Relaxed structures: R-3m YOF(0001) on P63mc ZnO(0001)A

3 cells of YOF(0001) on 4 of ZnO(0001)A, with [1-100] along [11-20]; the film is strained by −1.4% and −1.4% in the plane and +1.6% along its normal. The learned potential PET-MAD placed the film on the substrate, for up to three pairs of terminations. DFT then relaxed up to 6 Å on each side of the interface, with the rest of the substrate held and the rest of the film rigid, and the same atoms of each slab alone.

The strained slab of R-3m YOF(0001) alone (18 F, 18 O and 18 Y atoms), relaxed in r2SCAN+rVV10:
54
Lattice="6.4641 0 0 -3.232 5.5981 0 0 0 32" pbc="T T F"
F -0.269 1.274 7.112
F 2.963 3.14 7.113
F -0.269 5.007 7.113
Y 1.885 1.274 8.205
Y -1.347 3.14 8.205
Y 1.885 5.006 8.205
O 4.04 1.274 8.791
O 0.808 3.14 8.791
O -2.424 5.006 8.791
O 1.885 1.274 10.478
O -1.347 3.14 10.478
O 1.885 5.006 10.478
Y 4.04 1.274 11.061
Y 0.808 3.14 11.061
Y -2.424 5.006 11.061
F -0.27 1.274 12.133
F 2.962 3.14 12.133
F -0.27 5.006 12.133
F 4.041 1.273 13.501
F 0.809 3.139 13.501
F -2.423 5.005 13.501
Y -0.269 1.274 14.574
Y 2.963 3.14 14.574
Y -0.269 5.006 14.574
O 1.885 1.273 15.15
O -1.347 3.139 15.15
O 1.885 5.005 15.15
O -0.269 1.274 16.872
O 2.964 3.14 16.872
O -0.269 5.006 16.872
Y 1.886 1.274 17.449
Y -1.346 3.14 17.449
Y 1.886 5.006 17.449
F 4.041 1.273 18.521
F 0.809 3.139 18.521
F -2.423 5.005 18.521
F 1.886 1.273 19.875
F -1.346 3.139 19.875
F 1.886 5.005 19.875
Y 4.041 1.274 20.958
Y 0.809 3.14 20.958
Y -2.423 5.006 20.958
O -0.269 1.273 21.54
O 2.963 3.139 21.54
O -0.269 5.005 21.54
O 4.042 1.272 23.229
O 0.81 3.138 23.229
O -2.422 5.004 23.229
Y -0.268 1.272 23.82
Y 2.964 3.138 23.82
Y -0.268 5.004 23.82
F 1.888 1.274 24.912
F -1.345 3.14 24.912
F 1.888 5.006 24.912

The interface (18 F, 54 O, 18 Y and 36 Zn atoms), relaxed in r2SCAN+rVV10:
126
Lattice="6.4641 0 0 -3.232 5.5981 0 0 0 56" pbc="T T F"
Zn -1.614 2.807 7.076
O 4.848 1.047 7.904
O -0.098 3.687 7.91
O 3.324 3.684 7.91
O 1.618 0.937 7.989
Zn 1.617 4.67 8.31
Zn 0.111 1.802 8.68
Zn 3.121 1.805 8.681
Zn -1.62 4.796 8.688
O 1.618 4.664 10.384
O -0.006 1.868 10.624
O 3.228 1.867 10.63
O -1.617 4.662 10.631
Zn 1.614 0.933 11.219
Zn 4.846 0.889 11.175
Zn 0.039 3.752 11.178
Zn 3.193 3.751 11.18
O 1.616 0.933 13.162
O 4.848 0.933 13.162
O 0 3.732 13.162
O 3.232 3.732 13.162
Zn 0 1.866 13.787
Zn 3.232 1.866 13.787
Zn -1.616 4.665 13.787
Zn 1.616 4.665 13.787
O 0 1.866 15.763
O 3.232 1.866 15.763
O -1.616 4.665 15.763
O 1.616 4.665 15.763
Zn 1.616 0.933 16.388
Zn 4.848 0.933 16.388
Zn 0 3.732 16.388
Zn 3.232 3.732 16.388
O 1.616 0.933 18.364
O 4.848 0.933 18.364
O 0 3.732 18.364
O 3.232 3.732 18.364
Zn 0 1.866 18.989
Zn 3.232 1.866 18.989
Zn -1.616 4.665 18.989
Zn 1.616 4.665 18.989
O 0 1.866 20.965
O 3.232 1.866 20.965
O -1.616 4.665 20.965
O 1.616 4.665 20.965
Zn 1.616 0.933 21.59
Zn 4.848 0.933 21.59
Zn 0 3.732 21.59
Zn 3.232 3.732 21.59
O 1.616 0.933 23.565
O 4.848 0.933 23.565
O 0 3.732 23.565
O 3.232 3.732 23.565
Zn 0 1.866 24.191
Zn 3.232 1.866 24.191
Zn -1.616 4.665 24.191
Zn 1.616 4.665 24.191
O 1.618 4.667 26.138
O 3.302 1.77 26.16
O 0.052 1.976 26.159
O -1.734 4.656 26.159
Zn 1.618 0.935 26.708
Zn 4.996 0.892 26.836
Zn 3.123 3.629 26.838
Zn -0.035 3.882 26.835
O 1.619 0.937 28.752
O 5.24 0.986 28.779
O 3.084 3.374 28.783
O -0.234 4.047 28.78
Zn 3.455 1.487 28.993
Zn 0.224 2.251 28.993
Zn -2.053 4.668 28.993
F 3.704 0.967 31.135
F 0.561 2.729 31.135
F -2.625 4.725 31.135
Y -0.534 0.932 32.173
Y 2.695 2.815 32.171
Y -0.521 4.674 32.172
O -1.608 2.807 32.746
O 1.624 4.673 32.744
O 1.624 0.941 32.788
O -0.539 0.938 34.45
O 2.703 2.817 34.449
O -0.523 4.667 34.449
Y 1.625 0.941 35.031
Y -1.608 2.807 35.028
Y 1.624 4.673 35.037
F 3.776 0.943 36.104
F 0.547 2.804 36.105
F -2.682 4.675 36.104
F 1.625 0.942 37.471
F -1.607 2.808 37.471
F 1.625 4.674 37.471
Y 3.779 0.942 38.544
Y 0.547 2.808 38.544
Y -2.685 4.674 38.544
O -0.531 0.942 39.12
O 2.701 2.808 39.12
O -0.531 4.674 39.12
O 3.78 0.942 40.841
O 0.548 2.808 40.841
O -2.685 4.674 40.841
Y -0.53 0.942 41.418
Y 2.702 2.808 41.418
Y -0.53 4.674 41.418
F 1.625 0.941 42.491
F -1.607 2.807 42.491
F 1.625 4.673 42.491
F -0.53 0.942 43.845
F 2.702 2.808 43.845
F -0.53 4.674 43.845
Y 1.625 0.943 44.928
Y -1.607 2.809 44.928
Y 1.625 4.675 44.928
O 3.779 0.942 45.509
O 0.547 2.808 45.509
O -2.685 4.674 45.509
O 1.626 0.941 47.199
O -1.606 2.807 47.199
O 1.626 4.673 47.199
Y 3.78 0.941 47.789
Y 0.548 2.807 47.789
Y -2.684 4.673 47.789
F -0.528 0.943 48.882
F 2.704 2.808 48.882
F -0.528 4.674 48.882
